Relaxed structures from a DFT study of an adlayer of CH3 on Si-terminated ZrSi2(021) (axes c < a < b)

They can include metastable forms and reference structures, such as a clean host or a free molecule. Learned potentials proposed many of the starting structures, and made any amorphous part.

A slab (CH3Si36Zr18), relaxed in rev-vdW-DF2 with the first 30 atoms held:
58
Lattice="9.9472 0 0 -3.7619 9.2084 0 0 0 25" pbc="T T F"
Si 2.498 0.55 6
Si 4.559 3.619 6
Si 6.621 6.689 6
Si 7.399 1.712 6.352
Si -0.487 4.781 6.352
Si 1.575 7.851 6.352
Zr 9.669 0.187 7.045
Zr 1.783 3.256 7.045
Zr 3.845 6.326 7.045
Zr 4.782 1.242 7.301
Zr 6.844 4.311 7.301
Zr -1.041 7.381 7.301
Si -0.833 2.787 7.994
Si 1.229 5.856 7.994
Si 3.291 8.926 7.994
Si 2.007 0.879 8.345
Si 4.068 3.949 8.345
Si 6.13 7.018 8.345
Si 5.917 2.707 9.291
Si -1.969 5.777 9.291
Si 0.093 8.846 9.291
Si 8.756 0.8 9.642
Si 0.871 3.869 9.642
Si 2.932 6.939 9.642
Zr 3.141 2.345 10.335
Zr 5.202 5.414 10.335
Zr -2.683 8.484 10.335
Zr 6.14 0.33 10.591
Zr 8.202 3.4 10.591
Zr 0.316 6.469 10.591
Si 0.506 1.876 11.273
Si 2.567 4.958 11.26
Si 4.639 8.031 11.273
Si 5.427 3.036 11.645
Si -2.476 6.126 11.663
Si -0.422 9.183 11.663
Si 7.242 1.817 12.595
Si -0.642 4.889 12.583
Si 1.416 7.953 12.583
Si 2.251 2.906 13
Si 4.346 6.025 13.001
Si -3.542 9.06 13.012
Zr 4.578 1.363 13.632
Zr 6.655 4.455 13.632
Zr -1.245 7.518 13.648
Zr 1.682 5.551 13.825
Zr -0.38 2.48 13.863
Zr 3.746 8.622 13.863
Si 3.949 4.028 14.396
Si 1.829 0.982 14.549
Si 5.967 7.143 14.549
Si 7.035 1.956 14.933
Si -0.843 5.014 14.922
Si 1.225 8.092 14.922
C 3.099 4.595 16.032
H 2.16 5.218 16.026
H 2.819 3.698 16.605
H 3.817 5.199 16.606

A slab (CH3Si36Zr18), relaxed in rev-vdW-DF2 with the first 30 atoms held:
58
Lattice="9.9472 0 0 -3.7619 9.2084 0 0 0 25" pbc="T T F"
Si 2.498 0.55 6
Si 4.559 3.619 6
Si 6.621 6.689 6
Si 7.399 1.712 6.352
Si -0.487 4.781 6.352
Si 1.575 7.851 6.352
Zr 9.669 0.187 7.045
Zr 1.783 3.256 7.045
Zr 3.845 6.326 7.045
Zr 4.782 1.242 7.301
Zr 6.844 4.311 7.301
Zr -1.041 7.381 7.301
Si -0.833 2.787 7.994
Si 1.229 5.856 7.994
Si 3.291 8.926 7.994
Si 2.007 0.879 8.345
Si 4.068 3.949 8.345
Si 6.13 7.018 8.345
Si 5.917 2.707 9.291
Si -1.969 5.777 9.291
Si 0.093 8.846 9.291
Si 8.756 0.8 9.642
Si 0.871 3.869 9.642
Si 2.932 6.939 9.642
Zr 3.141 2.345 10.335
Zr 5.202 5.414 10.335
Zr -2.683 8.484 10.335
Zr 6.14 0.33 10.591
Zr 8.202 3.4 10.591
Zr 0.316 6.469 10.591
Si 0.516 1.892 11.273
Si 2.568 4.946 11.273
Si 4.628 8.027 11.26
Si -2.458 6.106 11.645
Si 5.402 3.045 11.663
Si -0.414 9.195 11.663
Si 7.24 1.815 12.583
Si -0.644 4.887 12.594
Si 1.42 7.959 12.583
Si 2.282 2.922 13.012
Si 4.313 5.976 13.001
Si -3.539 9.095 13
Zr 4.578 1.379 13.648
Zr 6.639 4.433 13.632
Zr -1.231 7.525 13.632
Zr 3.743 8.622 13.824
Zr -0.378 2.484 13.863
Zr 1.682 5.55 13.863
Si 6.011 7.1 14.396
Si 1.844 1.005 14.549
Si 3.891 4.053 14.549
Si 7.048 1.954 14.922
Si -0.851 5.026 14.933
Si 1.219 8.084 14.922
C 5.164 7.675 16.031
H 4.22 8.291 16.023
H 4.892 6.781 16.613
H 5.881 8.288 16.596

A slab (CH3Si36Zr18), relaxed in rev-vdW-DF2 with the first 30 atoms held:
58
Lattice="9.9472 0 0 -3.7619 9.2084 0 0 0 25" pbc="T T F"
Si 2.498 0.55 6
Si 4.559 3.619 6
Si 6.621 6.689 6
Si 7.399 1.712 6.352
Si -0.487 4.781 6.352
Si 1.575 7.851 6.352
Zr 9.669 0.187 7.045
Zr 1.783 3.256 7.045
Zr 3.845 6.326 7.045
Zr 4.782 1.242 7.301
Zr 6.844 4.311 7.301
Zr -1.041 7.381 7.301
Si -0.833 2.787 7.994
Si 1.229 5.856 7.994
Si 3.291 8.926 7.994
Si 2.007 0.879 8.345
Si 4.068 3.949 8.345
Si 6.13 7.018 8.345
Si 5.917 2.707 9.291
Si -1.969 5.777 9.291
Si 0.093 8.846 9.291
Si 8.756 0.8 9.642
Si 0.871 3.869 9.642
Si 2.932 6.939 9.642
Zr 3.141 2.345 10.335
Zr 5.202 5.414 10.335
Zr -2.683 8.484 10.335
Zr 6.14 0.33 10.591
Zr 8.202 3.4 10.591
Zr 0.316 6.469 10.591
Si 0.517 1.882 11.274
Si 2.574 4.953 11.272
Si 4.638 8.019 11.274
Si 5.398 3.055 11.683
Si -2.488 6.136 11.658
Si -0.435 9.19 11.658
Si 7.259 1.806 12.576
Si -0.67 4.909 12.597
Si 1.389 7.972 12.597
Si 2.246 2.952 12.991
Si 4.302 6.014 12.991
Si -3.569 9.079 12.994
Zr 4.52 1.387 13.642
Zr 6.612 4.5 13.641
Zr -1.275 7.538 13.655
Zr -0.391 2.503 13.838
Zr 3.721 8.626 13.839
Zr 1.655 5.57 13.858
Si 1.835 1.02 14.498
Si 3.85 4.096 14.533
Si 5.936 7.124 14.498
Si 6.848 2.083 14.914
Si -0.87 5.027 14.941
Si 1.203 8.114 14.94
H 8.33 0.031 15.88
C 8.232 1.155 15.904
H 9.311 1.487 15.877
H 7.935 1.358 16.948

A slab (C2H6Si36Zr18), relaxed in rev-vdW-DF2 with the first 30 atoms held:
62
Lattice="9.9472 0 0 -3.7619 9.2084 0 0 0 25" pbc="T T F"
Si 2.498 0.55 6
Si 4.559 3.619 6
Si 6.621 6.689 6
Si 7.399 1.712 6.352
Si -0.487 4.781 6.352
Si 1.575 7.851 6.352
Zr 9.669 0.187 7.045
Zr 1.783 3.256 7.045
Zr 3.845 6.326 7.045
Zr 4.782 1.242 7.301
Zr 6.844 4.311 7.301
Zr -1.041 7.381 7.301
Si -0.833 2.787 7.994
Si 1.229 5.856 7.994
Si 3.291 8.926 7.994
Si 2.007 0.879 8.345
Si 4.068 3.949 8.345
Si 6.13 7.018 8.345
Si 5.917 2.707 9.291
Si -1.969 5.777 9.291
Si 0.093 8.846 9.291
Si 8.756 0.8 9.642
Si 0.871 3.869 9.642
Si 2.932 6.939 9.642
Zr 3.141 2.345 10.335
Zr 5.202 5.414 10.335
Zr -2.683 8.484 10.335
Zr 6.14 0.33 10.591
Zr 8.202 3.4 10.591
Zr 0.316 6.469 10.591
Si 0.506 1.897 11.254
Si 2.569 4.956 11.264
Si 4.621 8.022 11.254
Si -2.45 6.091 11.643
Si -0.38 9.173 11.643
Si 5.42 3.042 11.658
Si 7.263 1.804 12.572
Si -0.627 4.87 12.584
Si 1.44 7.948 12.584
Si 2.308 2.952 13.002
Si 4.327 5.957 13.001
Si -3.552 9.068 12.997
Zr 4.611 1.378 13.637
Zr 6.654 4.419 13.637
Zr -1.215 7.498 13.625
Zr -0.366 2.476 13.818
Zr 3.755 8.612 13.819
Zr 1.692 5.546 13.851
Si 1.922 0.96 14.399
Si 6.023 7.067 14.4
Si 3.916 4.052 14.564
Si 7.061 1.939 14.911
Si -0.829 5.018 14.924
Si 1.226 8.08 14.923
C 1.093 1.575 16.034
H 0.088 2.083 16.025
C 5.137 7.599 16.034
H 4.292 8.345 16.025
H 1.773 2.291 16.519
H 4.721 6.699 16.511
H 0.937 0.713 16.7
H 5.876 8.06 16.706

A slab (C2H6Si36Zr18), relaxed in rev-vdW-DF2 with the first 30 atoms held:
62
Lattice="9.9472 0 0 -3.7619 9.2084 0 0 0 25" pbc="T T F"
Si 2.498 0.55 6
Si 4.559 3.619 6
Si 6.621 6.689 6
Si 7.399 1.712 6.352
Si -0.487 4.781 6.352
Si 1.575 7.851 6.352
Zr 9.669 0.187 7.045
Zr 1.783 3.256 7.045
Zr 3.845 6.326 7.045
Zr 4.782 1.242 7.301
Zr 6.844 4.311 7.301
Zr -1.041 7.381 7.301
Si -0.833 2.787 7.994
Si 1.229 5.856 7.994
Si 3.291 8.926 7.994
Si 2.007 0.879 8.345
Si 4.068 3.949 8.345
Si 6.13 7.018 8.345
Si 5.917 2.707 9.291
Si -1.969 5.777 9.291
Si 0.093 8.846 9.291
Si 8.756 0.8 9.642
Si 0.871 3.869 9.642
Si 2.932 6.939 9.642
Zr 3.141 2.345 10.335
Zr 5.202 5.414 10.335
Zr -2.683 8.484 10.335
Zr 6.14 0.33 10.591
Zr 8.202 3.4 10.591
Zr 0.316 6.469 10.591
Si 0.497 1.883 11.255
Si 2.568 4.967 11.255
Si 4.631 8.025 11.265
Si 5.443 3.034 11.643
Si -0.388 9.161 11.643
Si -2.466 6.111 11.658
Si 7.264 1.808 12.583
Si -0.623 4.873 12.571
Si 1.434 7.939 12.583
Si 2.27 2.93 12.997
Si 4.367 6.02 13.002
Si -3.56 9.027 13.003
Zr 4.607 1.359 13.624
Zr 6.671 4.447 13.636
Zr -1.232 7.489 13.637
Zr -0.369 2.474 13.819
Zr 1.694 5.545 13.82
Zr 3.753 8.614 13.851
Si 1.9 0.93 14.4
Si 3.981 4.029 14.4
Si 5.977 7.12 14.563
Si 7.048 1.941 14.923
Si -0.827 5.01 14.91
Si 1.231 8.088 14.923
C 1.02 1.461 16.038
H 0.17 2.2 16.032
C 3.162 4.652 16.037
H 2.154 5.157 16.031
H 0.615 0.56 16.521
H 3.843 5.377 16.507
H 1.76 1.927 16.705
H 3.016 3.799 16.715

A slab (C3H9Si36Zr18), relaxed in rev-vdW-DF2 with the first 30 atoms held:
66
Lattice="9.9472 0 0 -3.7619 9.2084 0 0 0 25" pbc="T T F"
Si 2.498 0.55 6
Si 4.559 3.619 6
Si 6.621 6.689 6
Si 7.399 1.712 6.352
Si -0.487 4.781 6.352
Si 1.575 7.851 6.352
Zr 9.669 0.187 7.045
Zr 1.783 3.256 7.045
Zr 3.845 6.326 7.045
Zr 4.782 1.242 7.301
Zr 6.844 4.311 7.301
Zr -1.041 7.381 7.301
Si -0.833 2.787 7.994
Si 1.229 5.856 7.994
Si 3.291 8.926 7.994
Si 2.007 0.879 8.345
Si 4.068 3.949 8.345
Si 6.13 7.018 8.345
Si 5.917 2.707 9.291
Si -1.969 5.777 9.291
Si 0.093 8.846 9.291
Si 8.756 0.8 9.642
Si 0.871 3.869 9.642
Si 2.932 6.939 9.642
Zr 3.141 2.345 10.335
Zr 5.202 5.414 10.335
Zr -2.683 8.484 10.335
Zr 6.14 0.33 10.591
Zr 8.202 3.4 10.591
Zr 0.316 6.469 10.591
Si 0.499 1.891 11.246
Si 2.56 4.96 11.246
Si 4.622 8.03 11.246
Si 5.451 3.02 11.639
Si -2.434 6.089 11.639
Si -0.372 9.159 11.639
Si 7.28 1.791 12.576
Si -0.605 4.861 12.576
Si 1.457 7.93 12.576
Si 2.278 2.923 12.989
Si 4.34 5.992 12.989
Si -3.546 9.062 12.989
Zr 4.619 1.353 13.624
Zr 6.681 4.422 13.624
Zr -1.205 7.491 13.624
Zr -0.361 2.471 13.81
Zr 1.701 5.541 13.81
Zr 3.763 8.61 13.81
Si 1.922 0.926 14.401
Si 3.984 3.995 14.4
Si 6.045 7.064 14.401
Si 7.062 1.942 14.918
Si -0.823 5.012 14.918
Si 1.238 8.082 14.918
C 1.043 1.48 16.037
H 0.256 2.284 16.028
C 3.107 4.549 16.037
H 2.321 5.355 16.029
C 5.166 7.616 16.038
H 4.375 8.417 16.028
H 0.575 0.612 16.517
H 2.637 3.682 16.517
H 4.702 6.748 16.521
H 1.808 1.875 16.721
H 3.873 4.941 16.72
H 5.93 8.016 16.72

A slab (C3H9Si36Zr18), relaxed in rev-vdW-DF2 with the first 30 atoms held:
66
Lattice="9.9472 0 0 -3.7619 9.2084 0 0 0 25" pbc="T T F"
Si 2.498 0.55 6
Si 4.559 3.619 6
Si 6.621 6.689 6
Si 7.399 1.712 6.352
Si -0.487 4.781 6.352
Si 1.575 7.851 6.352
Zr 9.669 0.187 7.045
Zr 1.783 3.256 7.045
Zr 3.845 6.326 7.045
Zr 4.782 1.242 7.301
Zr 6.844 4.311 7.301
Zr -1.041 7.381 7.301
Si -0.833 2.787 7.994
Si 1.229 5.856 7.994
Si 3.291 8.926 7.994
Si 2.007 0.879 8.345
Si 4.068 3.949 8.345
Si 6.13 7.018 8.345
Si 5.917 2.707 9.291
Si -1.969 5.777 9.291
Si 0.093 8.846 9.291
Si 8.756 0.8 9.642
Si 0.871 3.869 9.642
Si 2.932 6.939 9.642
Zr 3.141 2.345 10.335
Zr 5.202 5.414 10.335
Zr -2.683 8.484 10.335
Zr 6.14 0.33 10.591
Zr 8.202 3.4 10.591
Zr 0.316 6.469 10.591
Si 0.499 1.891 11.247
Si 2.56 4.96 11.248
Si 4.622 8.029 11.247
Si 5.452 3.019 11.64
Si -2.434 6.089 11.639
Si -0.372 9.158 11.64
Si 7.281 1.79 12.575
Si -0.604 4.859 12.575
Si 1.458 7.929 12.576
Si 2.279 2.922 12.991
Si 4.341 5.992 12.99
Si -3.545 9.061 12.99
Zr 4.62 1.352 13.624
Zr 6.682 4.421 13.625
Zr -1.203 7.49 13.624
Zr -0.36 2.47 13.811
Zr 1.701 5.54 13.812
Zr 3.764 8.61 13.811
Si 1.923 0.924 14.402
Si 3.985 3.994 14.403
Si 6.047 7.064 14.402
Si 7.061 1.942 14.918
Si -0.824 5.011 14.918
Si 1.238 8.082 14.919
C 1.052 1.477 16.043
H 0.247 2.263 16.033
C 3.113 4.552 16.041
H 2.319 5.351 16.03
C 5.178 7.622 16.042
H 4.389 8.424 16.032
H 0.607 0.607 16.54
H 2.653 3.687 16.534
H 4.716 6.758 16.534
H 1.815 1.897 16.714
H 3.877 4.961 16.718
H 5.945 8.026 16.718

A slab (C5H15Si36Zr18), relaxed in rev-vdW-DF2 with the first 30 atoms held:
74
Lattice="9.9472 0 0 -3.7619 9.2084 0 0 0 25" pbc="T T F"
Si 2.498 0.55 6
Si 4.559 3.619 6
Si 6.621 6.689 6
Si 7.399 1.712 6.352
Si -0.487 4.781 6.352
Si 1.575 7.851 6.352
Zr 9.669 0.187 7.045
Zr 1.783 3.256 7.045
Zr 3.845 6.326 7.045
Zr 4.782 1.242 7.301
Zr 6.844 4.311 7.301
Zr -1.041 7.381 7.301
Si -0.833 2.787 7.994
Si 1.229 5.856 7.994
Si 3.291 8.926 7.994
Si 2.007 0.879 8.345
Si 4.068 3.949 8.345
Si 6.13 7.018 8.345
Si 5.917 2.707 9.291
Si -1.969 5.777 9.291
Si 0.093 8.846 9.291
Si 8.756 0.8 9.642
Si 0.871 3.869 9.642
Si 2.932 6.939 9.642
Zr 3.141 2.345 10.335
Zr 5.202 5.414 10.335
Zr -2.683 8.484 10.335
Zr 6.14 0.33 10.591
Zr 8.202 3.4 10.591
Zr 0.316 6.469 10.591
Si 4.621 8.032 11.242
Si 0.503 1.889 11.253
Si 2.565 4.959 11.254
Si 5.461 3.014 11.642
Si -2.418 6.078 11.633
Si -0.364 9.152 11.643
Si 7.298 1.792 12.594
Si -0.574 4.84 12.586
Si 1.463 7.914 12.595
Si 2.295 2.912 13.013
Si 4.345 5.98 12.995
Si -3.531 9.062 12.996
Zr 4.627 1.347 13.567
Zr 6.7 4.43 13.582
Zr -1.205 7.469 13.583
Zr -0.353 2.451 13.839
Zr 1.724 5.543 13.842
Zr 3.768 8.608 13.836
Si 1.967 0.891 14.415
Si 4.035 3.97 14.413
Si 6.068 7.051 14.37
Si -0.833 5.016 14.93
Si 7.127 1.875 15.039
Si 1.324 8.046 15.04
C 1.08 1.471 16.044
H 0.303 2.288 16.029
C 3.138 4.525 16.043
H 2.325 5.307 16.032
C 5.224 7.587 16.025
H 4.418 8.377 16.023
H 0.604 0.615 16.538
H 2.695 3.652 16.537
H 4.785 6.714 16.522
H 1.847 1.87 16.724
H 3.892 4.952 16.72
H 5.995 8.006 16.688
C 6.591 2.341 16.832
C 0.687 8.36 16.834
H 4.158 0.202 16.986
H 5.516 2.168 16.995
H 6.813 3.402 17.024
H -0.185 7.719 17.039
H 1.489 8.111 17.549
H 7.158 1.724 17.55

A slab (C5H15Si36Zr18), relaxed in rev-vdW-DF2 with the first 30 atoms held:
74
Lattice="9.9472 0 0 -3.7619 9.2084 0 0 0 25" pbc="T T F"
Si 2.498 0.55 6
Si 4.559 3.619 6
Si 6.621 6.689 6
Si 7.399 1.712 6.352
Si -0.487 4.781 6.352
Si 1.575 7.851 6.352
Zr 9.669 0.187 7.045
Zr 1.783 3.256 7.045
Zr 3.845 6.326 7.045
Zr 4.782 1.242 7.301
Zr 6.844 4.311 7.301
Zr -1.041 7.381 7.301
Si -0.833 2.787 7.994
Si 1.229 5.856 7.994
Si 3.291 8.926 7.994
Si 2.007 0.879 8.345
Si 4.068 3.949 8.345
Si 6.13 7.018 8.345
Si 5.917 2.707 9.291
Si -1.969 5.777 9.291
Si 0.093 8.846 9.291
Si 8.756 0.8 9.642
Si 0.871 3.869 9.642
Si 2.932 6.939 9.642
Zr 3.141 2.345 10.335
Zr 5.202 5.414 10.335
Zr -2.683 8.484 10.335
Zr 6.14 0.33 10.591
Zr 8.202 3.4 10.591
Zr 0.316 6.469 10.591
Si 0.497 1.893 11.242
Si 2.565 4.958 11.253
Si 4.627 8.029 11.253
Si 5.46 3.013 11.642
Si -2.425 6.085 11.643
Si -0.356 9.148 11.633
Si 7.286 1.775 12.594
Si -0.588 4.861 12.595
Si 1.487 7.91 12.586
Si 2.293 2.924 12.995
Si 4.358 5.983 13.013
Si -3.539 9.05 12.996
Zr 4.619 1.33 13.582
Zr 6.689 4.416 13.568
Zr -1.184 7.499 13.583
Zr -0.358 2.465 13.836
Zr 1.706 5.516 13.842
Zr 3.783 8.609 13.839
Si 1.953 0.924 14.37
Si 4.036 3.972 14.413
Si 6.105 7.05 14.415
Si 1.227 8.082 14.93
Si 7.145 1.904 15.04
Si -0.762 4.937 15.041
C 1.14 1.502 16.025
H 0.107 1.956 16.023
C 3.182 4.592 16.043
H 2.147 5.042 16.032
C 5.232 7.652 16.044
H 4.178 8.052 16.029
H 1.786 2.234 16.524
H 3.818 5.337 16.536
H 5.839 8.423 16.533
H 1.039 0.628 16.686
H 3.076 3.733 16.721
H 5.162 6.793 16.727
C 6.511 2.223 16.834
C -1.291 5.404 16.836
H 5.628 1.595 17.033
H 6.237 3.277 16.989
H 7.577 5.261 16.993
H -1.039 6.456 17.039
H 7.305 1.957 17.551
H -0.745 4.764 17.55

A slab (C5H15Si36Zr18), relaxed in rev-vdW-DF2 with the first 30 atoms held:
74
Lattice="9.9472 0 0 -3.7619 9.2084 0 0 0 25" pbc="T T F"
Si 2.498 0.55 6
Si 4.559 3.619 6
Si 6.621 6.689 6
Si 7.399 1.712 6.352
Si -0.487 4.781 6.352
Si 1.575 7.851 6.352
Zr 9.669 0.187 7.045
Zr 1.783 3.256 7.045
Zr 3.845 6.326 7.045
Zr 4.782 1.242 7.301
Zr 6.844 4.311 7.301
Zr -1.041 7.381 7.301
Si -0.833 2.787 7.994
Si 1.229 5.856 7.994
Si 3.291 8.926 7.994
Si 2.007 0.879 8.345
Si 4.068 3.949 8.345
Si 6.13 7.018 8.345
Si 5.917 2.707 9.291
Si -1.969 5.777 9.291
Si 0.093 8.846 9.291
Si 8.756 0.8 9.642
Si 0.871 3.869 9.642
Si 2.932 6.939 9.642
Zr 3.141 2.345 10.335
Zr 5.202 5.414 10.335
Zr -2.683 8.484 10.335
Zr 6.14 0.33 10.591
Zr 8.202 3.4 10.591
Zr 0.316 6.469 10.591
Si 0.497 1.893 11.242
Si 2.565 4.958 11.253
Si 4.627 8.029 11.254
Si 5.46 3.013 11.643
Si -2.425 6.085 11.643
Si -0.355 9.148 11.633
Si 7.287 1.775 12.594
Si -0.588 4.861 12.595
Si 1.488 7.91 12.586
Si 2.293 2.924 12.995
Si 4.357 5.983 13.013
Si -3.538 9.05 12.996
Zr 4.619 1.33 13.582
Zr 6.689 4.416 13.568
Zr -1.184 7.499 13.582
Zr -0.358 2.465 13.836
Zr 1.706 5.516 13.842
Zr 3.784 8.61 13.84
Si 1.953 0.924 14.37
Si 4.037 3.972 14.414
Si 6.105 7.05 14.415
Si 1.228 8.082 14.93
Si 7.145 1.904 15.04
Si -0.763 4.937 15.04
C 1.141 1.502 16.025
H 0.106 1.952 16.024
C 3.181 4.592 16.043
H 2.142 5.031 16.032
C 5.235 7.653 16.044
H 4.186 8.066 16.031
H 1.784 2.239 16.522
H 3.812 5.344 16.532
H 5.85 8.416 16.536
H 1.045 0.63 16.688
H 3.084 3.734 16.724
H 5.156 6.793 16.726
C 6.523 2.226 16.838
C -1.291 5.416 16.833
H 6.22 3.273 16.984
H 7.586 5.232 17.005
H -1.08 6.481 17.015
H 5.662 1.574 17.055
H 7.333 1.992 17.549
H -0.711 4.812 17.552

A slab (C5H15Si36Zr18), relaxed in rev-vdW-DF2 with the first 30 atoms held:
74
Lattice="9.9472 0 0 -3.7619 9.2084 0 0 0 25" pbc="T T F"
Si 2.498 0.55 6
Si 4.559 3.619 6
Si 6.621 6.689 6
Si 7.399 1.712 6.352
Si -0.487 4.781 6.352
Si 1.575 7.851 6.352
Zr 9.669 0.187 7.045
Zr 1.783 3.256 7.045
Zr 3.845 6.326 7.045
Zr 4.782 1.242 7.301
Zr 6.844 4.311 7.301
Zr -1.041 7.381 7.301
Si -0.833 2.787 7.994
Si 1.229 5.856 7.994
Si 3.291 8.926 7.994
Si 2.007 0.879 8.345
Si 4.068 3.949 8.345
Si 6.13 7.018 8.345
Si 5.917 2.707 9.291
Si -1.969 5.777 9.291
Si 0.093 8.846 9.291
Si 8.756 0.8 9.642
Si 0.871 3.869 9.642
Si 2.932 6.939 9.642
Zr 3.141 2.345 10.335
Zr 5.202 5.414 10.335
Zr -2.683 8.484 10.335
Zr 6.14 0.33 10.591
Zr 8.202 3.4 10.591
Zr 0.316 6.469 10.591
Si 4.622 8.031 11.246
Si 0.506 1.894 11.264
Si 2.562 4.954 11.263
Si 5.444 3.019 11.622
Si -2.445 6.097 11.645
Si -0.374 9.165 11.623
Si 7.266 1.793 12.578
Si -0.611 4.865 12.569
Si 1.45 7.943 12.578
Si 4.306 5.988 13.011
Si -3.553 9.096 13.011
Si 2.277 2.925 13.062
Zr 4.617 1.353 13.59
Zr 6.631 4.413 13.556
Zr -1.216 7.539 13.557
Zr -0.411 2.513 13.789
Zr 1.642 5.57 13.789
Zr 3.745 8.62 13.809
Si 1.917 0.919 14.44
Si 3.998 4.016 14.44
Si 6.031 7.085 14.37
Si 7.026 1.981 14.921
Si 1.185 8.094 14.921
Si -1.042 5.152 15.106
H 0.601 3.01 15.703
H 1.563 4.444 15.702
C 0.495 4.121 15.799
C 5.18 7.662 16.019
H 4.239 8.28 16.01
C 1.703 0.873 16.364
C 3.941 4.243 16.363
H 4.908 6.776 16.609
H 5.891 8.268 16.597
H 0.671 1.021 16.714
H 4.974 4.229 16.744
H 3.45 5.171 16.694
H -1.694 9.108 16.729
H 2.339 1.645 16.824
H 3.416 3.393 16.823
H 7.304 6.202 16.808
H 0.308 4.248 16.877
C -1.73 5.598 16.855
H 7.994 4.667 17.403
H -0.964 6.167 17.41

A slab (C6H18Si36Zr18), relaxed in rev-vdW-DF2 with the first 30 atoms held:
78
Lattice="9.9472 0 0 -3.7619 9.2084 0 0 0 25" pbc="T T F"
Si 2.498 0.55 6
Si 4.559 3.619 6
Si 6.621 6.689 6
Si 7.399 1.712 6.352
Si -0.487 4.781 6.352
Si 1.575 7.851 6.352
Zr 9.669 0.187 7.045
Zr 1.783 3.256 7.045
Zr 3.845 6.326 7.045
Zr 4.782 1.242 7.301
Zr 6.844 4.311 7.301
Zr -1.041 7.381 7.301
Si -0.833 2.787 7.994
Si 1.229 5.856 7.994
Si 3.291 8.926 7.994
Si 2.007 0.879 8.345
Si 4.068 3.949 8.345
Si 6.13 7.018 8.345
Si 5.917 2.707 9.291
Si -1.969 5.777 9.291
Si 0.093 8.846 9.291
Si 8.756 0.8 9.642
Si 0.871 3.869 9.642
Si 2.932 6.939 9.642
Zr 3.141 2.345 10.335
Zr 5.202 5.414 10.335
Zr -2.683 8.484 10.335
Zr 6.14 0.33 10.591
Zr 8.202 3.4 10.591
Zr 0.316 6.469 10.591
Si 0.502 1.892 11.249
Si 4.625 8.029 11.249
Si 2.563 4.961 11.254
Si 5.471 3.006 11.638
Si -2.42 6.078 11.638
Si -0.357 9.149 11.638
Si 7.306 1.774 12.595
Si -0.587 4.846 12.605
Si 1.477 7.919 12.605
Si 2.298 2.912 13.009
Si 4.358 5.978 13.009
Si -3.524 9.047 13.003
Zr 4.638 1.346 13.557
Zr 6.693 4.405 13.558
Zr -1.189 7.48 13.552
Zr -0.344 2.456 13.847
Zr 3.785 8.601 13.847
Zr 1.716 5.531 13.86
Si 1.98 0.887 14.403
Si 4.044 3.956 14.408
Si 6.106 7.026 14.403
Si 7.142 1.888 15.062
Si -0.747 4.954 15.05
Si 1.321 8.032 15.05
C 1.093 1.446 16.036
H 0.302 2.25 16.026
C 3.164 4.513 16.046
H 2.363 5.308 16.04
C 5.221 7.593 16.035
H 4.446 8.413 16.023
H 0.631 0.58 16.526
H 2.713 3.644 16.54
H 4.742 6.734 16.521
H 1.857 1.852 16.714
H 3.928 4.93 16.719
H 5.989 7.985 16.718
C -1.454 5.354 16.804
C 0.669 8.527 16.801
H 4.425 0.413 16.92
C 6.731 2.157 16.933
H 7.478 4.946 16.921
H -1.501 6.439 16.973
H -0.356 8.162 16.961
H 5.831 2.773 17.085
H 6.572 1.181 17.416
H 7.583 2.652 17.422
H -0.803 4.908 17.576
H 1.322 8.091 17.576

A slab (C6H18Si36Zr18), relaxed in rev-vdW-DF2 with the first 30 atoms held:
78
Lattice="9.9472 0 0 -3.7619 9.2084 0 0 0 25" pbc="T T F"
Si 2.498 0.55 6
Si 4.559 3.619 6
Si 6.621 6.689 6
Si 7.399 1.712 6.352
Si -0.487 4.781 6.352
Si 1.575 7.851 6.352
Zr 9.669 0.187 7.045
Zr 1.783 3.256 7.045
Zr 3.845 6.326 7.045
Zr 4.782 1.242 7.301
Zr 6.844 4.311 7.301
Zr -1.041 7.381 7.301
Si -0.833 2.787 7.994
Si 1.229 5.856 7.994
Si 3.291 8.926 7.994
Si 2.007 0.879 8.345
Si 4.068 3.949 8.345
Si 6.13 7.018 8.345
Si 5.917 2.707 9.291
Si -1.969 5.777 9.291
Si 0.093 8.846 9.291
Si 8.756 0.8 9.642
Si 0.871 3.869 9.642
Si 2.932 6.939 9.642
Zr 3.141 2.345 10.335
Zr 5.202 5.414 10.335
Zr -2.683 8.484 10.335
Zr 6.14 0.33 10.591
Zr 8.202 3.4 10.591
Zr 0.316 6.469 10.591
Si 0.501 1.889 11.249
Si 2.563 4.96 11.249
Si 4.624 8.029 11.253
Si 5.468 3.011 11.638
Si -2.415 6.076 11.638
Si -0.358 9.148 11.638
Si 7.301 1.78 12.604
Si -0.579 4.844 12.595
Si 1.475 7.916 12.604
Si 2.301 2.91 13.003
Si 4.361 5.981 13.01
Si -3.527 9.049 13.01
Zr 4.635 1.342 13.553
Zr 6.701 4.415 13.558
Zr -1.192 7.475 13.556
Zr -0.341 2.459 13.846
Zr 1.716 5.521 13.847
Zr 3.775 8.597 13.859
Si 1.99 0.901 14.402
Si 4.052 3.967 14.404
Si 6.114 7.037 14.407
Si 1.31 8.017 15.049
Si 7.14 1.886 15.05
Si -0.747 4.952 15.061
C 1.137 1.511 16.035
H 0.094 1.941 16.026
C 3.193 4.571 16.036
H 2.141 4.979 16.024
C 5.265 7.642 16.044
H 4.227 8.084 16.039
H 1.765 2.264 16.526
H 3.808 5.339 16.522
H 5.9 8.387 16.539
H 1.048 0.648 16.712
H 3.122 3.712 16.719
H 5.167 6.777 16.718
C 6.514 2.392 16.807
C 0.61 8.449 16.798
H 4.282 0.328 16.932
H 6.481 3.487 16.912
C -1.147 5.235 16.933
H -0.386 8.006 16.939
H 5.504 2 16.995
H -2.046 5.853 17.086
H -1.305 4.261 17.42
H -0.293 5.732 17.418
H 7.195 1.984 17.574
H 1.286 8.053 17.575
